Relaxed surfaces of Au4Ta3 (P4/nmm)

Miller indices refer to the conventional cell with roughly a = 3.4 Å, c = 21.1 Å. A slab's termination, or an adsorbate's site, needn't be the most stable one. Unless it was free, the lattice is the bulk crystal's, which may come from another functional.

A (001) slab (16 Au and 12 Ta atoms), relaxed in RPBE with the first 14 atoms held:
28
Lattice="4.8641 0 0 0 4.8641 0 0 0 35.0064" pbc="T T F"
Au 4.09 0 6.241
Au 0.774 2.432 6.241
Au 1.595 0 7.587
Au 3.269 2.432 7.587
Au 3.764 0 9.308
Au 1.1 2.432 9.308
Au 1.216 0 10.873
Au 3.648 2.432 10.873
Ta 3.648 0 12.394
Ta 1.216 2.432 12.394
Ta 1.216 0 13.936
Ta 3.648 2.432 13.936
Ta 3.648 0 15.502
Ta 1.216 2.432 15.502
Au 1.216 0 17.021
Au 3.648 2.432 17.021
Au 3.647 0 18.597
Au 1.217 2.432 18.597
Ta 1.216 0 20.121
Ta 3.649 2.432 20.121
Ta 3.648 0 21.677
Ta 1.216 2.432 21.677
Ta 1.217 0 23.198
Ta 3.647 2.432 23.198
Au 3.651 0 24.74
Au 1.213 2.432 24.74
Au 1.221 0 26.213
Au 3.643 2.432 26.213

A (001) slab (16 Au and 12 Ta atoms), relaxed in RPBE with the first 14 atoms held:
28
Lattice="4.8641 0 0 0 4.8641 0 0 0 35.0064" pbc="T T F"
Au 1.22 0 6.295
Au 3.644 2.432 6.295
Au 3.651 0 7.766
Au 1.213 2.432 7.766
Ta 1.217 0 9.309
Ta 3.647 2.432 9.309
Ta 3.648 0 10.827
Ta 1.216 2.432 10.827
Ta 1.216 0 12.393
Ta 3.648 2.432 12.393
Au 3.648 0 13.907
Au 1.216 2.432 13.907
Au 1.216 0 15.489
Au 3.648 2.432 15.489
Ta 3.648 0 17.012
Ta 1.216 2.432 17.012
Ta 1.223 0 18.57
Ta 3.641 2.432 18.57
Ta 3.677 0 20.107
Ta 1.187 2.432 20.107
Au 1.264 0 21.63
Au 3.6 2.432 21.63
Au 3.799 0 23.192
Au 1.066 2.432 23.192
Au 1.604 0 24.9
Au 3.26 2.432 24.9
Au 4.096 0 26.249
Au 0.768 2.432 26.249

A (001) slab with O added as an adsorbate (32 Au, 1 O and 24 Ta atoms), relaxed in RPBE with the first 28 atoms held:
57
Lattice="4.8641 4.8641 0 -4.8641 4.8641 0 0 0 35.0064" pbc="T T F"
Au 0.774 2.432 6.241
Au -0.774 4.864 6.241
Au 4.09 4.864 6.241
Au 0.774 7.296 6.241
Au -1.595 2.432 7.587
Au -3.269 4.864 7.587
Au 1.595 4.864 7.587
Au -1.595 7.296 7.587
Au 1.1 2.432 9.308
Au -1.1 4.864 9.308
Au 3.764 4.864 9.308
Au 1.1 7.296 9.308
Au -1.216 2.432 10.873
Au -3.648 4.864 10.873
Au 1.216 4.864 10.873
Au -1.216 7.296 10.873
Ta 1.216 2.432 12.394
Ta -1.216 4.864 12.394
Ta 3.648 4.864 12.394
Ta 1.216 7.296 12.394
Ta -1.216 2.432 13.936
Ta -3.648 4.864 13.936
Ta 1.216 4.864 13.936
Ta -1.216 7.296 13.936
Ta 1.216 2.432 15.502
Ta -1.216 4.864 15.502
Ta 3.648 4.864 15.502
Ta 1.216 7.296 15.502
Au -1.22 2.429 17.023
Au -3.646 4.867 17.022
Au 1.22 4.868 17.023
Au -1.219 7.294 17.022
Au 1.214 2.435 18.602
Au -1.214 4.862 18.602
Au 3.654 4.857 18.605
Au 1.209 7.303 18.605
Ta -1.22 2.428 20.12
Ta -3.642 4.872 20.13
Ta 1.22 4.869 20.12
Ta -1.223 7.289 20.13
Ta 1.224 2.425 21.686
Ta -1.225 4.873 21.686
Ta 3.638 4.874 21.682
Ta 1.226 7.288 21.682
Ta -1.186 2.461 23.221
Ta -3.698 4.817 23.229
Ta 1.184 4.836 23.221
Ta -1.167 7.344 23.229
Au 1.289 2.364 24.73
Au -1.291 4.934 24.73
Au 3.521 4.986 24.749
Au 1.342 7.176 24.749
Au -3.765 4.756 26.175
Au -1.101 7.405 26.175
Au -1.149 2.492 26.305
Au 1.147 4.807 26.305
O 0.002 3.646 27.555

A (001) slab with O added as an adsorbate (32 Au, 1 O and 24 Ta atoms), relaxed in RPBE with the first 28 atoms held:
57
Lattice="4.8641 4.8641 0 -4.8641 4.8641 0 0 0 35.0064" pbc="T T F"
Au -1.22 2.432 6.295
Au -3.644 4.864 6.295
Au 1.22 4.864 6.295
Au -1.22 7.296 6.295
Au 1.213 2.432 7.766
Au -1.213 4.864 7.766
Au 3.651 4.864 7.766
Au 1.213 7.296 7.766
Ta -1.217 2.432 9.309
Ta -3.647 4.864 9.309
Ta 1.217 4.864 9.309
Ta -1.217 7.296 9.309
Ta 1.216 2.432 10.827
Ta -1.216 4.864 10.827
Ta 3.648 4.864 10.827
Ta 1.216 7.296 10.827
Ta -1.216 2.432 12.393
Ta -3.648 4.864 12.393
Ta 1.216 4.864 12.393
Ta -1.216 7.296 12.393
Au 1.216 2.432 13.907
Au -1.216 4.864 13.907
Au 3.648 4.864 13.907
Au 1.216 7.296 13.907
Au -1.216 2.432 15.489
Au -3.648 4.864 15.489
Au 1.216 4.864 15.489
Au -1.216 7.296 15.489
Ta 1.216 2.434 17.015
Ta -1.216 4.862 17.015
Ta 3.649 4.863 17.013
Ta 1.216 7.297 17.013
Ta -1.211 2.431 18.576
Ta -3.652 4.866 18.562
Ta 1.211 4.866 18.576
Ta -1.212 7.294 18.562
Ta 1.224 2.448 20.118
Ta -1.224 4.848 20.118
Ta 3.624 4.873 20.116
Ta 1.24 7.288 20.116
Au -3.671 4.872 21.578
Au -1.193 7.289 21.578
Au -1.186 2.432 21.67
Au 1.186 4.865 21.67
Au 1.411 2.399 23.213
Au 3.692 4.761 23.168
Au -1.411 4.898 23.213
Au 1.173 7.4 23.168
Au -0.962 2.366 24.662
Au 0.963 4.93 24.662
Au -3.628 5.266 25.338
Au -1.236 6.895 25.338
Au 3.432 4.755 25.994
Au 1.433 7.406 25.994
Au 1.417 2.903 26.731
Au -1.416 4.394 26.73
O 0 3.648 27.959

A (001) slab (32 Au and 24 Ta atoms), relaxed in RPBE with the first 28 atoms held:
56
Lattice="4.8641 4.8641 0 -4.8641 4.8641 0 0 0 35.0064" pbc="T T F"
Au 0.774 2.432 6.241
Au -0.774 4.864 6.241
Au 4.09 4.864 6.241
Au 0.774 7.296 6.241
Au -1.595 2.432 7.587
Au -3.269 4.864 7.587
Au 1.595 4.864 7.587
Au -1.595 7.296 7.587
Au 1.1 2.432 9.308
Au -1.1 4.864 9.308
Au 3.764 4.864 9.308
Au 1.1 7.296 9.308
Au -1.216 2.432 10.873
Au -3.648 4.864 10.873
Au 1.216 4.864 10.873
Au -1.216 7.296 10.873
Ta 1.216 2.432 12.394
Ta -1.216 4.864 12.394
Ta 3.648 4.864 12.394
Ta 1.216 7.296 12.394
Ta -1.216 2.432 13.936
Ta -3.648 4.864 13.936
Ta 1.216 4.864 13.936
Ta -1.216 7.296 13.936
Ta 1.216 2.432 15.502
Ta -1.216 4.864 15.502
Ta 3.648 4.864 15.502
Ta 1.216 7.296 15.502
Au -1.217 2.432 17.022
Au -3.647 4.864 17.022
Au 1.217 4.864 17.022
Au -1.217 7.296 17.022
Au 1.219 2.43 18.599
Au -1.219 4.866 18.599
Au 3.645 4.866 18.599
Au 1.219 7.294 18.599
Ta -1.215 2.432 20.124
Ta -3.649 4.864 20.123
Ta 1.215 4.864 20.124
Ta -1.215 7.297 20.123
Ta 1.222 2.427 21.678
Ta -1.222 4.87 21.678
Ta 3.643 4.869 21.678
Ta 1.222 7.291 21.678
Ta -1.191 2.455 23.199
Ta -3.672 4.842 23.2
Ta 1.191 4.841 23.199
Ta -1.192 7.318 23.2
Au 1.281 2.372 24.744
Au -1.281 4.924 24.744
Au 3.584 4.923 24.742
Au 1.28 7.237 24.742
Au -1.128 2.514 26.219
Au -3.737 4.782 26.221
Au 1.128 4.783 26.219
Au -1.127 7.378 26.221
